Relaxed surfaces of Ti3SnO (Pm-3m)

Miller indices refer to the conventional cell with roughly a = 4.2 Å. A slab's termination, or an adsorbate's site, needn't be the most stable one. Unless it was free, the lattice is the bulk crystal's, which may come from another functional.

A (100) slab (3 O, 3 Sn and 9 Ti atoms, net moment 6 μB), relaxed in r2SCAN with the first 5 atoms held:
15
Lattice="4.207 0 0 0 4.207 0 0 0 25.2175" pbc="T T F"
Sn 0 0 11.557
Ti 2.104 2.104 11.557
Ti 2.104 0 13.661
Ti 0 2.104 13.661
O 2.104 2.104 13.661
Sn 0 0 7.279
Ti 2.104 2.104 7.428
Ti 2.104 0 9.427
Ti 0 2.104 9.427
O 2.104 2.104 9.459
Sn 0 0 15.679
Ti 2.104 2.104 15.744
Ti 2.104 0 17.55
Ti 0 2.104 17.55
O 2.104 2.104 17.952

A (111) slab (5 O, 5 Sn and 15 Ti atoms, net moment 16.9 μB), relaxed in r2SCAN with the first 10 atoms held:
25
Lattice="5.9496 0 0 2.9748 5.1525 0 0 0 25.6301" pbc="T T F"
Sn 0 0 10.993
Ti 2.975 0 10.993
Ti 1.487 2.576 10.993
Ti 4.462 2.576 10.993
O 2.975 1.718 12.208
Ti 1.487 0.859 13.422
Ti 4.462 0.859 13.422
Ti 2.975 3.435 13.422
Sn 5.95 3.435 13.422
O 0 0 14.637
O 0 0 7.714
Sn 2.975 1.718 8.512
Ti 5.95 1.761 8.548
Ti 4.5 4.272 8.548
Ti 7.399 4.272 8.548
O 5.95 3.435 9.79
Ti 5.95 1.713 15.839
Ti 4.459 4.296 15.839
Ti 7.441 4.296 15.839
Sn 2.975 1.718 15.865
O 5.95 3.435 17.057
Ti 2.975 0.031 18.2
Ti 1.514 2.561 18.2
Ti 4.435 2.561 18.2
Sn 0 0 18.439

A (211) slab (6 O, 6 Sn and 18 Ti atoms, net moment 13.8 μB), relaxed in r2SCAN with the first 13 atoms held:
30
Lattice="5.9496 0 0 0 7.2868 0 0 0 25.005" pbc="T T F"
Ti 0 0 10.785
Sn 2.975 0 10.785
O 2.975 3.643 10.785
Ti 1.487 2.429 11.644
Ti 4.462 2.429 11.644
O 0 1.214 12.503
Sn 0 4.858 12.503
Ti 2.975 4.858 12.503
Ti 1.487 0 13.361
Ti 4.462 0 13.361
Ti 0 2.429 14.22
Sn 2.975 2.429 14.22
O 2.975 6.072 14.22
Sn 2.975 4.98 7.307
Ti 0 4.765 7.566
Ti 1.53 7.277 8.326
Ti 4.42 7.277 8.326
Sn 0 2.374 8.993
Ti 2.975 2.539 9.017
O 0 6.112 9.063
Ti 1.466 4.853 9.951
Ti 4.484 4.853 9.951
Ti 1.458 4.783 15.074
Ti 4.491 4.783 15.074
O 0 3.579 16.039
Sn 0 7.102 16.011
Ti 2.975 7.079 15.99
Ti 1.431 2.153 16.474
Ti 4.519 2.153 16.474
O 2.975 1.322 17.28

A (310) slab (16 O, 16 Sn and 48 Ti atoms, net moment 27.4 μB), relaxed in r2SCAN:
80
Lattice="8.414 0 0 0 13.3037 0 0 0 25.343" pbc="T T F"
Ti 2.104 4.513 7.706
Ti 2.104 11.211 7.757
O 2.104 2.51 7.929
Sn 4.215 9.462 7.947
Sn 8.406 9.462 7.947
O 6.311 2.353 8.164
Ti 4.219 2.582 8.359
Ti 8.402 2.582 8.359
Ti 2.104 7.48 8.564
Ti 6.311 7.608 8.666
Ti 2.104 0.69 8.9
Sn 4.284 5.392 9.097
Sn 8.337 5.392 9.097
Ti 6.311 0.701 9.276
O 6.311 12.023 9.367
O 2.104 12.013 9.537
Ti 4.255 11.947 9.582
Ti 8.366 11.947 9.582
Ti 6.311 3.424 9.921
Ti 6.311 10.036 9.94
Ti 2.104 3.313 10.017
Ti 2.104 9.988 10.142
Ti 0.003 8 10.543
Ti 4.204 8 10.543
O 2.104 7.931 10.563
O 6.311 8.045 10.649
Sn 0.082 1.283 10.848
Sn 4.125 1.283 10.848
Ti 2.104 5.931 11.103
Ti 6.311 5.979 11.154
Ti 6.311 12.423 11.519
Ti 2.104 12.517 11.583
O 6.311 3.931 11.85
Ti 4.211 4.093 11.824
Ti 8.41 4.093 11.824
O 2.104 4.022 11.967
Sn 4.208 10.586 12.12
Sn 8.413 10.586 12.12
Ti 6.311 1.922 12.582
Ti 2.104 8.637 12.634
Ti 6.311 8.658 12.709
Ti 2.104 2.069 12.761
Sn 0.001 6.709 13.223
Sn 4.206 6.709 13.223
O 6.311 13.273 13.376
O 2.104 0.06 13.493
Ti 0.004 13.202 13.519
Ti 4.203 13.202 13.519
Ti 6.311 4.778 13.76
Ti 2.104 4.872 13.824
Ti 2.104 11.315 14.189
Ti 6.311 11.364 14.24
Sn 4.289 2.708 14.495
Sn 8.332 2.708 14.495
O 2.104 9.249 14.694
Ti 4.21 9.295 14.8
Ti 8.411 9.295 14.8
O 6.311 9.364 14.78
Ti 6.311 7.307 15.201
Ti 6.311 0.678 15.326
Ti 2.104 0.567 15.422
Ti 2.104 7.259 15.403
Ti 0.048 5.348 15.761
Ti 4.159 5.348 15.761
O 6.311 5.282 15.806
O 2.104 5.272 15.976
Ti 2.104 3.29 16.067
Sn 0.077 11.903 16.246
Sn 4.13 11.903 16.246
Ti 6.311 3.301 16.443
Ti 2.104 9.687 16.677
Ti 6.311 9.815 16.779
Ti 0.012 1.409 16.984
Ti 4.195 1.409 16.984
O 2.104 1.638 17.179
O 6.311 1.481 17.414
Sn 0.008 7.833 17.396
Sn 4.199 7.833 17.396
Ti 6.311 6.084 17.586
Ti 6.311 12.782 17.637
